Relaxed crystal structures

EuSnP (P4/nmm), relaxed in r2SCAN:
{"group": "P4/nmm", "origin": 2, "cell": {"a": 4.273, "c": 8.709}, "sites": [["Eu", "2c", 0.25, 0.25, 0.1684], ["Sn", "2c", 0.25, 0.25, 0.548], ["P", "2c", 0.25, 0.25, 0.8341]]}

EuNiSn2 (Cmcm), relaxed in r2SCAN:
{"group": "Cmcm", "cell": {"a": 4.232, "b": 11.746, "c": 7.297}, "sites": [["Eu", "4c", 0, 0.4427, 0.25], ["Ni", "4c", 0, 0.7107, 0.25], ["Sn", "8f", 0, 0.156, 0.0477]]}

EuIrSnGe (Cmc21), relaxed in r2SCAN:
{"group": "Cmc2_1", "cell": {"a": 4.231, "b": 11.447, "c": 7.206}, "sites": [["Eu", "4a", 0, 0.4318, 0.25], ["Ir", "4a", 0, 0.7108, 0.2914], ["Sn", "4a", 0, 0.1368, 0.0795], ["Ge", "4a", 0, 0.1764, 0.4809]]}

EuPtGaSn (Cmc21), relaxed in r2SCAN:
{"group": "Cmc2_1", "cell": {"a": 4.391, "b": 11.16, "c": 7.17}, "sites": [["Eu", "4a", 0, 0.4303, 0.25], ["Pt", "4a", 0, 0.7104, 0.2749], ["Sn", "4a", 0, 0.1372, 0.0714], ["Ga", "4a", 0, 0.1612, 0.4674]]}

EuPtAlSn (Cmc21), relaxed in r2SCAN:
{"group": "Cmc2_1", "cell": {"a": 4.336, "b": 11.318, "c": 7.235}, "sites": [["Eu", "4a", 0, 0.4372, 0.25], ["Pt", "4a", 0, 0.7151, 0.2753], ["Sn", "4a", 0, 0.1379, 0.0698], ["Al", "4a", 0, 0.1749, 0.4624]]}

EuPdGaSn (Cmc21), relaxed in r2SCAN:
{"group": "Cmc2_1", "cell": {"a": 4.447, "b": 11.127, "c": 7.126}, "sites": [["Eu", "4a", 0, 0.4296, 0.25], ["Pd", "4a", 0, 0.7096, 0.2694], ["Sn", "4a", 0, 0.1378, 0.0695], ["Ga", "4a", 0, 0.1565, 0.4632]]}
